Relaxed structures from a DFT study of the bcc Mo(110) / about 10 Å of melt-quenched Ti3SiN4 / bcc Mo(110) junction

They can include metastable forms and reference structures, such as a clean host or a free molecule. Learned potentials proposed many of the starting structures, and made any amorphous part.

The stack (Mo120N36Si9Ti27), relaxed in r2SCAN under constraints:
192
Lattice="8.9117 0 0 -4.4559 9.4523 0 0 0 43" pbc="T T F"
Mo 2.228 0 6.5
Mo 6.684 0 6.5
Mo 0 1.575 6.5
Mo 4.456 1.575 6.5
Mo 2.228 3.151 6.5
Mo 6.684 3.151 6.5
Mo 0 4.726 6.5
Mo 4.456 4.726 6.5
Mo -2.228 6.302 6.5
Mo 2.228 6.302 6.5
Mo 0 7.877 6.5
Mo 4.456 7.877 6.5
Mo 0 0 8.728
Mo 4.456 0 8.728
Mo 2.228 1.575 8.728
Mo 6.684 1.575 8.728
Mo 0 3.151 8.728
Mo 4.456 3.151 8.728
Mo -2.228 4.726 8.728
Mo 2.228 4.726 8.728
Mo 0 6.302 8.728
Mo 4.456 6.302 8.728
Mo -2.228 7.877 8.728
Mo 2.228 7.877 8.728
Mo 4.459 4.728 10.947
Mo 0.001 7.857 10.944
Mo 4.461 7.875 10.948
Mo -2.228 9.438 10.949
Mo 0 1.571 10.965
Mo 4.455 1.573 10.955
Mo 2.212 3.143 10.971
Mo 6.698 3.154 10.966
Mo -0.005 4.712 10.964
Mo -2.227 6.289 10.953
Mo 2.224 6.296 10.962
Mo 2.22 9.449 10.963
Mo 4.465 3.133 13.129
Mo 2.241 7.871 13.143
Mo -0.003 0.037 13.184
Mo 2.189 1.598 13.211
Mo 6.713 1.583 13.19
Mo -2.225 4.735 13.231
Mo 2.205 4.746 13.171
Mo -0.052 6.3 13.202
Mo 4.479 6.329 13.153
Mo -2.249 7.905 13.197
Mo -0.022 9.434 13.167
Mo -0.028 3.183 13.259
Mo 4.551 1.494 15.226
Mo 4.352 4.775 15.304
Mo 0.036 7.82 15.32
Mo 4.372 7.957 15.328
Mo 2.279 3.059 15.399
Mo 2.187 6.249 15.395
Mo 2.13 9.391 15.439
Mo -0.171 1.6 15.526
Mo -2.209 9.373 15.497
Mo 6.543 3.299 15.617
Mo 0.063 4.66 15.558
Mo -2.251 6.3 15.656
N 3.269 1.679 16.798
N 0.763 3.121 16.796
N -1.529 7.871 16.768
N 0.676 0.14 16.907
N -1.505 4.872 16.981
Si 4.285 3.245 17.14
Si 4.515 6.331 17.217
Si 6.481 1.486 17.413
Si 3.631 8.874 17.531
Si 1.154 6.529 17.654
Ti 1.576 1.582 17.837
Ti -0.409 9.105 17.858
Ti -0.641 3.435 18.147
Ti -2.016 6.481 18.512
N 4.121 3.438 18.84
N -0.082 7.145 18.81
N 5.562 0.68 18.914
N 2.362 6.344 18.98
N 2.787 0.526 19.174
N 0.272 1.751 19.306
N 3.579 8.791 19.327
N 0.553 4.324 19.533
Ti 2.535 4.445 19.697
Si 5.39 4.459 19.699
Ti 1.572 8.086 19.741
Ti 7.343 1.172 19.79
Ti 4.147 6.853 19.765
Ti 4.176 1.691 19.956
Ti -3.262 9.441 20.063
N -2.904 7.459 20.257
Ti -0.057 5.811 20.541
Ti 0.47 2.873 20.951
N 5.568 3.346 21.019
N 2.504 3.404 21.364
N 0.927 7.425 21.423
N 4.506 0.918 21.664
N 7.736 1.448 21.685
N 1.381 0.716 21.819
N -0.352 4.511 22.054
Ti 4.224 4.504 22.234
Ti -3.138 7.213 22.236
Ti 5.917 2.113 22.362
Si -0.08 0.526 22.73
Ti 2.878 1.863 22.729
Ti 2.509 7.272 22.664
Ti 0.058 8.732 22.681
Ti 1.432 4.381 22.988
N 4.236 8.194 23.081
N -1.396 7.417 23.324
N 5.668 5.52 23.377
Ti -1.215 5.506 23.487
N 2.884 5.518 23.628
N 4.37 2.952 23.674
N 1.611 8.85 23.704
N 1.531 2.682 24.013
N 3.321 0.336 24.106
N 6.684 2.149 24.265
Ti 4.284 6.457 24.615
Ti -0.41 2.714 24.687
Ti 5.822 3.98 24.778
Ti 5.051 1.158 24.905
Si -1.445 8.229 24.921
Ti 3.185 9.298 24.926
Ti 3.022 3.718 25.069
N -1.255 4.558 25.244
Ti 1.924 1.202 25.347
Si 0.512 5.177 25.501
N -0.118 1.449 26.083
N 4.287 4.958 26.084
N 4.044 7.928 26.104
N 3.806 1.91 26.25
N 6.24 0.193 26.293
Mo 0.424 3.2 27.429
Mo 4.865 3.382 27.4
Mo -1.721 4.857 27.363
Mo 4.863 6.456 27.42
Mo -1.81 8.05 27.366
Mo 4.655 0.257 27.537
Mo 7.091 1.719 27.472
Mo 2.552 4.975 27.543
Mo 2.494 8.081 27.504
Mo -4.008 9.449 27.471
Mo 0.383 6.528 27.57
Mo 2.541 1.847 27.806
Mo 7.039 3.344 29.646
Mo 7.028 0.191 29.685
Mo 0.34 4.926 29.724
Mo 4.835 4.907 29.715
Mo -1.899 6.468 29.695
Mo 2.597 6.49 29.729
Mo 4.8 8.034 29.742
Mo 2.531 0.149 29.797
Mo 0.302 1.761 29.76
Mo 4.817 1.76 29.757
Mo 2.593 3.394 29.776
Mo 0.318 8.067 29.766
Mo -1.891 4.911 31.948
Mo 0.314 0.181 31.963
Mo 4.794 0.184 31.953
Mo 2.56 1.755 31.977
Mo 7.013 1.769 31.973
Mo 0.328 3.34 31.952
Mo 4.803 3.346 31.959
Mo 2.557 4.924 31.975
Mo 0.323 6.488 31.951
Mo 4.797 6.49 31.961
Mo -1.904 8.044 31.98
Mo 2.558 8.06 31.973
Mo 2.559 0.186 34.191
Mo 7.014 0.186 34.191
Mo 0.331 1.762 34.191
Mo 4.786 1.762 34.191
Mo 2.559 3.337 34.191
Mo 7.014 3.337 34.191
Mo 0.331 4.913 34.191
Mo 4.786 4.913 34.191
Mo -1.897 6.488 34.191
Mo 2.559 6.488 34.191
Mo 0.331 8.063 34.191
Mo 4.786 8.063 34.191
Mo 0.331 0.186 36.419
Mo 4.786 0.186 36.419
Mo 2.559 1.762 36.419
Mo 7.014 1.762 36.419
Mo 0.331 3.337 36.419
Mo 4.786 3.337 36.419
Mo -1.897 4.913 36.419
Mo 2.559 4.913 36.419
Mo 0.331 6.488 36.419
Mo 4.786 6.488 36.419
Mo -1.897 8.063 36.419
Mo 2.559 8.063 36.419

The stack (Mo120N36Si9Ti27), relaxed in r2SCAN under constraints:
192
Lattice="8.9117 0 0 -4.4559 9.4523 0 0 0 43" pbc="T T F"
Mo 2.228 0 6.5
Mo 6.684 0 6.5
Mo 0 1.575 6.5
Mo 4.456 1.575 6.5
Mo 2.228 3.151 6.5
Mo 6.684 3.151 6.5
Mo 0 4.726 6.5
Mo 4.456 4.726 6.5
Mo -2.228 6.302 6.5
Mo 2.228 6.302 6.5
Mo 0 7.877 6.5
Mo 4.456 7.877 6.5
Mo 0 0 8.728
Mo 4.456 0 8.728
Mo 2.228 1.575 8.728
Mo 6.684 1.575 8.728
Mo 0 3.151 8.728
Mo 4.456 3.151 8.728
Mo -2.228 4.726 8.728
Mo 2.228 4.726 8.728
Mo 0 6.302 8.728
Mo 4.456 6.302 8.728
Mo -2.228 7.877 8.728
Mo 2.228 7.877 8.728
Mo 6.687 0.003 10.944
Mo 4.449 1.571 10.943
Mo -0.016 7.862 10.946
Mo 4.459 7.871 10.942
Mo 2.214 0 10.961
Mo 0.007 1.581 10.968
Mo 6.692 3.146 10.966
Mo 2.227 3.159 10.968
Mo -0.005 4.714 10.966
Mo 4.469 4.718 10.969
Mo -2.224 6.285 10.952
Mo 2.224 6.296 10.952
Mo 4.483 0.025 13.125
Mo 2.215 7.9 13.116
Mo 2.228 1.578 13.18
Mo 6.696 1.58 13.189
Mo 4.452 3.161 13.194
Mo -2.2 4.728 13.225
Mo 2.184 4.711 13.17
Mo -0.029 6.262 13.219
Mo 4.456 6.311 13.178
Mo -2.247 7.861 13.167
Mo 4.422 9.45 13.208
Mo -0.012 3.162 13.288
Mo -2.243 9.426 15.234
Mo 4.427 4.733 15.301
Mo 2.259 6.531 15.267
Mo -0.178 7.854 15.339
Mo 0.016 1.505 15.48
Mo 4.416 1.5 15.451
Mo 6.613 2.994 15.498
Mo 2.262 3.073 15.49
Mo -2.291 6.185 15.491
Mo 4.532 7.888 15.482
Mo 2.168 9.438 15.462
Mo 0.278 4.524 15.972
N 0.524 9.323 16.686
N 0.848 0.015 16.843
N 7.299 1.488 16.839
N 6.026 4.532 16.752
N 2.857 7.882 16.811
N 3.248 2.097 17.13
Si 2.437 5.042 17.087
N -0.974 6.938 17.078
Ti 1.016 7.585 17.644
Ti 4.493 3.6 17.766
Ti 3.672 9.339 17.916
N -0.224 3.817 17.99
Ti -2.72 7.987 18.048
Ti 1.561 1.709 18.1
Ti -1.388 5.435 18.148
Ti 4.277 0.692 18.298
Ti 7.364 2.522 18.551
N 3.15 4.795 18.64
N 5.86 6.043 18.902
N 2.561 0.129 19.035
N 5.283 2.262 19.014
N 4.561 8.204 19.245
Ti 1.117 4.515 19.409
N 0.571 8.468 19.355
N -0.495 1.243 19.454
Ti 4.083 6.36 19.493
N 1.743 2.64 19.775
N -0.438 5.765 19.952
Si 0.848 6.947 20.214
Ti 1.065 0.221 20.416
Si 5.44 2.549 20.709
N 6.917 3.494 20.774
Ti -2.339 5.788 20.752
Ti -0.651 9.063 20.945
N -2.106 7.729 21.218
Ti 7.773 1.637 21.345
N 4.488 6.013 21.272
N 5.75 1.021 21.51
Ti 2.258 2.872 21.554
N 4.15 3.161 21.646
N 1.227 4.552 21.67
N 2.526 0.878 21.862
N 0.763 7.493 21.924
N 4.018 9.288 21.988
Ti 5.081 7.672 22.231
Ti -0.703 4.237 22.291
Ti 2.021 8.973 22.542
Ti 4.703 4.685 22.797
N -2.384 5.503 22.847
Ti -1.074 7.097 22.948
Ti 1.572 5.867 23.011
Ti 4.169 1.444 23.2
N -0.51 2.513 23.19
Ti 0.911 0.936 23.269
N 2.174 2.531 23.845
N -0.113 5.458 23.926
N 3.364 5.535 23.938
N -2.901 8.265 23.863
N 5.522 3.278 24.043
N 5.854 0.396 24.136
Ti 7.025 1.973 24.683
Si -1.5 8.982 24.655
Ti 0.61 3.581 24.782
Ti -2.004 5.109 24.845
Ti 4.336 7.122 24.856
Si 2.082 8.664 25.306
Si 2.714 1.9 25.415
Si 2.68 5.095 25.525
Si 8.795 0.194 25.552
Si 4.957 3.377 25.664
N 5.807 6.519 25.976
N -0.937 8.201 26.091
Mo 0.487 1.909 27.298
Mo 7.216 3.506 27.263
Mo 0.493 5.072 27.297
Mo 4.954 5.166 27.305
Mo -1.6 6.686 27.333
Mo 2.726 0.279 27.385
Mo 2.718 3.448 27.376
Mo 2.676 6.699 27.394
Mo 4.924 8.121 27.415
Mo 0.601 8.258 27.432
Mo 7.164 0.394 27.501
Mo 4.953 1.876 27.5
Mo 0.51 3.505 29.535
Mo 4.929 0.305 29.642
Mo 0.521 0.356 29.61
Mo 2.71 1.915 29.624
Mo 7.214 1.93 29.616
Mo 4.97 3.452 29.607
Mo -1.739 5.04 29.562
Mo 2.746 5.08 29.592
Mo 0.502 6.627 29.592
Mo 4.978 6.617 29.63
Mo -1.727 8.196 29.602
Mo 2.769 8.229 29.662
Mo 2.732 0.335 31.845
Mo 7.194 0.34 31.83
Mo 0.509 1.918 31.836
Mo 4.971 1.919 31.84
Mo 2.734 3.483 31.819
Mo 7.208 3.494 31.814
Mo 0.514 5.059 31.817
Mo 4.964 5.067 31.83
Mo -1.71 6.628 31.831
Mo 2.735 6.631 31.837
Mo 0.507 8.211 31.833
Mo 4.977 8.212 31.84
Mo 0.512 0.334 34.062
Mo 4.968 0.334 34.062
Mo 2.74 1.91 34.062
Mo 7.196 1.91 34.062
Mo 0.512 3.485 34.062
Mo 4.968 3.485 34.062
Mo -1.716 5.06 34.062
Mo 2.74 5.06 34.062
Mo 0.512 6.636 34.062
Mo 4.968 6.636 34.062
Mo -1.716 8.211 34.062
Mo 2.74 8.211 34.062
Mo 2.74 0.334 36.29
Mo 7.196 0.334 36.29
Mo 0.512 1.91 36.29
Mo 4.968 1.91 36.29
Mo 2.74 3.485 36.29
Mo 7.196 3.485 36.29
Mo 0.512 5.06 36.29
Mo 4.968 5.06 36.29
Mo -1.716 6.636 36.29
Mo 2.74 6.636 36.29
Mo 0.512 8.211 36.29
Mo 4.968 8.211 36.29

The stack (Mo120N36Si9Ti27), relaxed in r2SCAN under constraints:
192
Lattice="8.9117 0 0 -4.4559 9.4523 0 0 0 43" pbc="T T F"
Mo 2.228 0 6.5
Mo 6.684 0 6.5
Mo 0 1.575 6.5
Mo 4.456 1.575 6.5
Mo 2.228 3.151 6.5
Mo 6.684 3.151 6.5
Mo 0 4.726 6.5
Mo 4.456 4.726 6.5
Mo -2.228 6.302 6.5
Mo 2.228 6.302 6.5
Mo 0 7.877 6.5
Mo 4.456 7.877 6.5
Mo 0 0 8.728
Mo 4.456 0 8.728
Mo 2.228 1.575 8.728
Mo 6.684 1.575 8.728
Mo 0 3.151 8.728
Mo 4.456 3.151 8.728
Mo -2.228 4.726 8.728
Mo 2.228 4.726 8.728
Mo 0 6.302 8.728
Mo 4.456 6.302 8.728
Mo -2.228 7.877 8.728
Mo 2.228 7.877 8.728
Mo 6.69 0 10.949
Mo -0.001 7.858 10.932
Mo 4.459 7.876 10.943
Mo 2.223 0.001 10.963
Mo 0 1.581 10.951
Mo 4.452 1.581 10.95
Mo 2.218 3.155 10.96
Mo 6.68 3.157 10.967
Mo 0.003 4.717 10.972
Mo 4.459 4.733 10.962
Mo -2.224 6.294 10.963
Mo 2.233 6.293 10.952
Mo 2.24 7.909 13.132
Mo 0.004 0.021 13.226
Mo 2.194 1.543 13.162
Mo 6.718 1.6 13.175
Mo -0.002 3.126 13.25
Mo 4.42 3.178 13.178
Mo -2.201 4.726 13.202
Mo 2.225 4.721 13.228
Mo 0.044 6.295 13.185
Mo 4.449 6.287 13.177
Mo -2.241 7.85 13.154
Mo 0.01 9.443 13.164
Mo 4.456 1.583 15.221
Mo -2.2 6.286 15.345
Mo -0.092 7.866 15.305
Mo 4.576 7.932 15.347
Mo 2.239 2.886 15.422
Mo 6.6 3.086 15.415
Mo 2.268 6.644 15.365
Mo 6.684 0.115 15.495
Mo 0.067 4.637 15.539
Mo 4.483 4.738 15.474
Mo -2.178 9.399 15.495
Mo -0.016 1.381 15.923
N 3.051 1.395 16.759
N 5.794 1.557 16.82
N -0.791 3.184 16.77
N 1.43 8.058 16.817
Si 2.324 4.788 16.921
N -3.725 9.216 17.028
Ti 4.463 0.071 17.524
Ti -1.913 4.899 17.656
Ti 3.276 8.346 17.71
Ti 0.477 6.522 17.783
Ti -2.832 7.607 17.946
Si 4.466 5.35 17.98
Ti 3.468 2.77 18.091
Ti 7.126 1.968 18.178
Ti 0.564 3.637 18.313
N 4.134 6.902 18.693
N -1.348 6.497 18.762
N 7.949 0.323 18.997
Ti 1.013 0.707 19.119
N -1.364 3.749 19.152
N 1.907 2.526 19.252
N 1.16 5.305 19.43
N 4.413 4.325 19.469
Si 4.635 1.033 19.852
Ti -1.018 8.14 19.974
N -2.966 8.393 20.017
N 6.221 1.676 20.245
Ti 2.594 4.272 20.307
Ti -0.736 5.314 20.266
Ti 1.635 6.996 20.381
Si 7.482 0.56 20.634
Ti 4.908 6.632 20.575
Ti 5.953 3.679 20.67
N 0.136 0.979 21.257
N -2.528 5.733 21.271
N 3.753 0.676 21.359
N -0.029 7.068 21.398
N 2.347 8.637 21.408
N 3.125 6.125 21.586
N -1.194 3.716 21.814
N 2.243 3.28 22.048
Ti 0.327 2.674 22.128
Ti -3.198 8.814 22.072
N 4.917 3.179 22.267
Si 3.538 2.116 22.395
Ti 0.58 8.82 22.445
Si 3.043 7.624 22.688
Ti -1.229 6.028 22.844
Ti 2.475 5.023 23.124
Ti 6.534 2.959 23.354
N 6.15 0.986 23.47
N -2.055 7.745 23.522
N 4.293 8.58 23.479
N 0.714 5.465 23.729
N 3.145 1.373 23.91
N -0.183 2.359 23.953
N -1.834 4.752 24.312
Ti 7.642 0.375 24.615
Ti 1.279 7.198 24.825
Si -1.07 8.475 24.791
Ti 4.864 1.151 24.937
Ti 1.416 1.509 24.924
Ti 5.29 7.648 24.914
Ti -0.021 4.167 24.963
N 5.304 3.006 25.19
Si 3.492 5.794 25.315
Si 5.761 4.668 25.432
N -2.472 9.06 25.825
N 1.863 9.106 25.899
N 1.828 2.962 26.025
N -0.376 7.312 25.977
N -0.283 1.149 26.17
Mo 2.589 4.367 27.245
Mo 2.789 7.512 27.184
Mo 4.965 2.764 27.291
Mo 0.373 8.994 27.335
Mo 6.999 1.1 27.401
Mo 2.808 1.252 27.355
Mo 0.314 2.695 27.431
Mo 0.393 5.932 27.377
Mo 4.964 5.939 27.403
Mo -1.867 7.523 27.404
Mo -4.006 9.071 27.37
Mo -1.72 4.359 27.58
Mo 0.423 1.191 29.605
Mo 4.866 1.199 29.615
Mo 2.658 2.769 29.563
Mo 4.836 4.344 29.601
Mo -1.79 5.917 29.648
Mo 2.645 5.937 29.582
Mo 0.441 7.483 29.581
Mo 4.858 7.49 29.608
Mo -1.811 9.064 29.587
Mo 2.634 9.079 29.563
Mo 7.081 2.777 29.65
Mo 0.474 4.343 29.663
Mo 2.64 1.194 31.836
Mo 7.1 1.184 31.833
Mo 0.421 2.771 31.835
Mo 4.854 2.771 31.838
Mo -1.825 4.337 31.845
Mo 2.655 4.345 31.846
Mo 0.416 5.918 31.841
Mo 4.866 5.917 31.832
Mo -1.812 7.491 31.833
Mo 2.638 7.482 31.836
Mo -4.046 9.065 31.832
Mo 0.418 9.068 31.818
Mo 0.413 1.191 34.065
Mo 4.869 1.191 34.065
Mo 2.641 2.766 34.065
Mo 7.097 2.766 34.065
Mo 0.413 4.342 34.065
Mo 4.869 4.342 34.065
Mo -1.815 5.917 34.065
Mo 2.641 5.917 34.065
Mo 0.413 7.493 34.065
Mo 4.869 7.493 34.065
Mo -1.815 9.068 34.065
Mo 2.641 9.068 34.065
Mo 2.641 1.191 36.293
Mo 7.097 1.191 36.293
Mo 0.413 2.766 36.293
Mo 4.869 2.766 36.293
Mo -1.815 4.342 36.293
Mo 2.641 4.342 36.293
Mo 0.413 5.917 36.293
Mo 4.869 5.917 36.293
Mo -1.815 7.493 36.293
Mo 2.641 7.493 36.293
Mo -4.043 9.068 36.293
Mo 0.413 9.068 36.293

The stack (Mo120N36Si9Ti27, net moment 1.1 μB), relaxed in r2SCAN under constraints:
192
Lattice="8.9117 0 0 -4.4559 9.4523 0 0 0 43" pbc="T T F"
Mo 2.228 0 6.5
Mo 6.684 0 6.5
Mo 0 1.575 6.5
Mo 4.456 1.575 6.5
Mo 2.228 3.151 6.5
Mo 6.684 3.151 6.5
Mo 0 4.726 6.5
Mo 4.456 4.726 6.5
Mo -2.228 6.302 6.5
Mo 2.228 6.302 6.5
Mo 0 7.877 6.5
Mo 4.456 7.877 6.5
Mo 0 0 8.728
Mo 4.456 0 8.728
Mo 2.228 1.575 8.728
Mo 6.684 1.575 8.728
Mo 0 3.151 8.728
Mo 4.456 3.151 8.728
Mo -2.228 4.726 8.728
Mo 2.228 4.726 8.728
Mo 0 6.302 8.728
Mo 4.456 6.302 8.728
Mo -2.228 7.877 8.728
Mo 2.228 7.877 8.728
Mo 6.687 0.004 10.944
Mo 4.449 1.571 10.943
Mo -0.016 7.863 10.946
Mo 4.459 7.871 10.941
Mo 2.214 0 10.961
Mo 0.007 1.582 10.968
Mo 6.692 3.147 10.966
Mo 2.226 3.16 10.968
Mo -0.005 4.714 10.966
Mo 4.468 4.718 10.969
Mo -2.224 6.285 10.952
Mo 2.223 6.297 10.951
Mo 4.482 0.026 13.125
Mo 2.214 7.901 13.115
Mo 2.228 1.579 13.18
Mo 6.695 1.581 13.189
Mo 4.452 3.161 13.194
Mo -2.201 4.729 13.225
Mo 2.183 4.712 13.171
Mo -0.03 6.262 13.219
Mo 4.455 6.312 13.178
Mo -2.248 7.862 13.167
Mo 4.422 9.451 13.208
Mo -0.013 3.163 13.288
Mo -2.244 9.426 15.234
Mo 4.426 4.734 15.299
Mo 2.256 6.534 15.266
Mo -0.179 7.855 15.339
Mo 0.016 1.507 15.481
Mo 4.414 1.501 15.451
Mo 6.612 2.996 15.497
Mo 2.261 3.072 15.492
Mo -2.291 6.186 15.491
Mo 4.53 7.889 15.48
Mo 2.167 9.441 15.461
Mo 0.279 4.526 15.974
N 0.522 9.326 16.686
N 0.847 0.015 16.841
N 7.298 1.49 16.839
N 6.025 4.533 16.751
N 2.855 7.884 16.809
N 3.244 2.098 17.131
Si 2.439 5.044 17.084
N -0.976 6.942 17.079
Ti 1.013 7.591 17.644
Ti 4.493 3.6 17.765
Ti 3.671 9.341 17.912
N -0.22 3.821 17.991
Ti -2.72 7.987 18.043
Ti 1.555 1.716 18.113
Ti -1.387 5.438 18.148
Ti 4.272 0.696 18.297
Ti 7.37 2.524 18.55
N 3.154 4.802 18.636
N 5.861 6.045 18.903
N 2.556 0.131 19.038
N 5.284 2.262 19.013
N 4.557 8.202 19.238
N -0.478 1.248 19.449
Ti 1.12 4.527 19.408
N 0.568 8.474 19.356
Ti 4.083 6.36 19.494
N 1.761 2.663 19.769
N -0.439 5.774 19.949
Si 0.847 6.955 20.216
Ti 1.056 0.196 20.416
Si 5.445 2.549 20.708
N 6.92 3.496 20.773
Ti -2.34 5.788 20.752
Ti -0.663 9.068 20.94
N -2.114 7.732 21.219
Ti 7.781 1.637 21.341
N 4.486 6.009 21.272
N 5.759 1.024 21.513
Ti 2.261 2.874 21.553
N 4.153 3.158 21.647
N 1.223 4.552 21.67
N 2.516 0.881 21.855
N 0.76 7.498 21.926
N 4.018 9.282 21.983
Ti 5.078 7.661 22.242
Ti -0.707 4.236 22.298
Ti 2.027 8.974 22.54
Ti 4.702 4.683 22.801
N -2.389 5.508 22.851
Ti 1.567 5.867 23.008
Ti -1.078 7.099 22.951
Ti 4.182 1.448 23.194
N -0.506 2.51 23.186
Ti 0.905 0.936 23.264
N 2.172 2.526 23.847
N -0.113 5.459 23.927
N 3.357 5.53 23.938
N -2.9 8.269 23.867
N 5.524 3.275 24.043
N 5.86 0.394 24.134
Ti 7.029 1.971 24.688
Si -1.501 8.983 24.662
Ti 0.609 3.579 24.784
Ti -2.004 5.111 24.849
Ti 4.334 7.118 24.857
Si 2.086 8.662 25.305
Si 2.711 1.899 25.415
Si 2.677 5.094 25.526
Si 8.798 0.193 25.552
Si 4.961 3.377 25.665
N 5.807 6.521 25.98
N -0.934 8.196 26.093
Mo 0.487 1.909 27.3
Mo 7.217 3.506 27.264
Mo 0.494 5.069 27.297
Mo 4.955 5.165 27.306
Mo -1.599 6.685 27.336
Mo 2.728 0.278 27.383
Mo 2.719 3.447 27.375
Mo 2.677 6.699 27.395
Mo 4.925 8.119 27.413
Mo 0.604 8.256 27.433
Mo 7.164 0.394 27.501
Mo 4.955 1.876 27.499
Mo 0.511 3.504 29.535
Mo 4.93 0.305 29.642
Mo 0.522 0.355 29.61
Mo 2.711 1.914 29.624
Mo 7.215 1.929 29.617
Mo 4.971 3.451 29.607
Mo -1.738 5.039 29.563
Mo 2.747 5.079 29.592
Mo 0.503 6.626 29.593
Mo 4.979 6.617 29.63
Mo -1.727 8.196 29.601
Mo 2.77 8.228 29.663
Mo 2.733 0.335 31.846
Mo 7.195 0.34 31.83
Mo 0.51 1.917 31.835
Mo 4.972 1.918 31.841
Mo 2.734 3.482 31.819
Mo 7.209 3.493 31.814
Mo 0.514 5.058 31.817
Mo 4.965 5.067 31.83
Mo -1.71 6.628 31.831
Mo 2.736 6.631 31.837
Mo 0.507 8.21 31.832
Mo 4.978 8.212 31.84
Mo 0.512 0.334 34.062
Mo 4.968 0.334 34.062
Mo 2.74 1.91 34.062
Mo 7.196 1.91 34.062
Mo 0.512 3.485 34.062
Mo 4.968 3.485 34.062
Mo -1.716 5.06 34.062
Mo 2.74 5.06 34.062
Mo 0.512 6.636 34.062
Mo 4.968 6.636 34.062
Mo -1.716 8.211 34.062
Mo 2.74 8.211 34.062
Mo 2.74 0.334 36.29
Mo 7.196 0.334 36.29
Mo 0.512 1.91 36.29
Mo 4.968 1.91 36.29
Mo 2.74 3.485 36.29
Mo 7.196 3.485 36.29
Mo 0.512 5.06 36.29
Mo 4.968 5.06 36.29
Mo -1.716 6.636 36.29
Mo 2.74 6.636 36.29
Mo 0.512 8.211 36.29
Mo 4.968 8.211 36.29

One of the parted halves (Mo60N5Si4Ti2), relaxed in r2SCAN with the first 24 atoms held:
71
Lattice="8.9117 0 0 -4.4559 9.4523 0 0 0 43" pbc="T T F"
Mo 2.228 0 6.5
Mo 6.684 0 6.5
Mo 0 1.575 6.5
Mo 4.456 1.575 6.5
Mo 2.228 3.151 6.5
Mo 6.684 3.151 6.5
Mo 0 4.726 6.5
Mo 4.456 4.726 6.5
Mo -2.228 6.302 6.5
Mo 2.228 6.302 6.5
Mo 0 7.877 6.5
Mo 4.456 7.877 6.5
Mo 0 0 8.728
Mo 4.456 0 8.728
Mo 2.228 1.575 8.728
Mo 6.684 1.575 8.728
Mo 0 3.151 8.728
Mo 4.456 3.151 8.728
Mo -2.228 4.726 8.728
Mo 2.228 4.726 8.728
Mo 0 6.302 8.728
Mo 4.456 6.302 8.728
Mo -2.228 7.877 8.728
Mo 2.228 7.877 8.728
Mo 6.684 0.001 10.948
Mo 4.463 7.874 10.948
Mo 0.001 1.57 10.959
Mo 4.446 1.573 10.964
Mo 2.221 3.138 10.968
Mo 6.684 3.155 10.969
Mo -0.002 4.72 10.956
Mo 4.451 4.722 10.956
Mo -2.227 6.294 10.951
Mo 2.225 6.295 10.956
Mo 0.001 7.871 10.955
Mo -2.231 9.444 10.953
Mo 2.244 7.863 13.14
Mo 0.001 0.026 13.176
Mo 2.184 1.597 13.246
Mo 6.69 1.574 13.158
Mo 4.431 3.139 13.18
Mo -0.014 3.191 13.233
Mo 2.212 4.755 13.189
Mo 6.67 4.754 13.202
Mo -0.042 6.311 13.19
Mo 4.485 6.294 13.165
Mo -2.25 7.902 13.207
Mo -0.017 9.441 13.169
Mo 4.531 1.538 15.326
Mo 2.219 6.266 15.316
Mo 0.084 7.798 15.31
Mo 4.406 8 15.329
Mo 6.545 3.248 15.397
Mo 4.33 4.74 15.433
Mo 2.135 9.416 15.38
Mo -0.176 1.567 15.523
Mo 2.275 3.088 15.464
Mo 0.092 4.647 15.451
Mo -2.286 6.334 15.618
Mo -2.148 9.377 15.56
N -1.432 7.844 16.568
N -1.573 4.764 16.679
N 0.604 -0.001 16.803
N 3.143 1.656 16.881
N 0.751 3.222 16.903
Si 6.566 1.495 17.347
Si 4.215 6.405 17.253
Si 4.361 2.994 17.46
Si 3.577 8.741 17.647
Ti 1.406 1.516 17.671
Ti -0.915 3.451 17.808

One of the parted halves (Mo60N5Si4Ti2, net moment 0.9 μB), relaxed in r2SCAN with the first 24 atoms held:
71
Lattice="8.9117 0 0 -4.4559 9.4523 0 0 0 43" pbc="T T F"
Mo 2.228 0 6.5
Mo 6.684 0 6.5
Mo 0 1.575 6.5
Mo 4.456 1.575 6.5
Mo 2.228 3.151 6.5
Mo 6.684 3.151 6.5
Mo 0 4.726 6.5
Mo 4.456 4.726 6.5
Mo -2.228 6.302 6.5
Mo 2.228 6.302 6.5
Mo 0 7.877 6.5
Mo 4.456 7.877 6.5
Mo 0 0 8.728
Mo 4.456 0 8.728
Mo 2.228 1.575 8.728
Mo 6.684 1.575 8.728
Mo 0 3.151 8.728
Mo 4.456 3.151 8.728
Mo -2.228 4.726 8.728
Mo 2.228 4.726 8.728
Mo 0 6.302 8.728
Mo 4.456 6.302 8.728
Mo -2.228 7.877 8.728
Mo 2.228 7.877 8.728
Mo 6.684 0.002 10.948
Mo 4.463 7.873 10.948
Mo 0.001 1.569 10.958
Mo 4.445 1.572 10.964
Mo 2.221 3.138 10.967
Mo 6.683 3.155 10.968
Mo -0.002 4.72 10.956
Mo 4.451 4.722 10.956
Mo -2.227 6.294 10.951
Mo 2.226 6.295 10.957
Mo 0.001 7.871 10.956
Mo -2.231 9.444 10.953
Mo 2.244 7.861 13.141
Mo 0 0.026 13.173
Mo 2.184 1.596 13.247
Mo 6.686 1.571 13.156
Mo 4.431 3.14 13.181
Mo -0.016 3.19 13.228
Mo 2.212 4.754 13.189
Mo 6.669 4.753 13.202
Mo -0.042 6.311 13.19
Mo 4.488 6.295 13.167
Mo -2.249 7.902 13.212
Mo -0.019 9.443 13.169
Mo 4.528 1.537 15.335
Mo 2.219 6.264 15.316
Mo 0.079 7.799 15.313
Mo 4.409 8.004 15.329
Mo 6.551 3.252 15.391
Mo 0.082 4.646 15.444
Mo 4.331 4.737 15.436
Mo 2.134 9.414 15.369
Mo -0.181 1.56 15.515
Mo 2.279 3.081 15.458
Mo -2.279 6.33 15.632
Mo -2.152 9.374 15.566
N -1.433 7.842 16.579
N -1.576 4.752 16.69
N 0.599 0.018 16.817
N 3.127 1.659 16.89
N 0.746 3.209 16.866
Si 6.55 1.499 17.332
Si 4.223 6.407 17.251
Si 4.338 2.979 17.478
Si 3.563 8.735 17.631
Ti 1.389 1.546 17.712
Ti -0.892 3.428 17.816
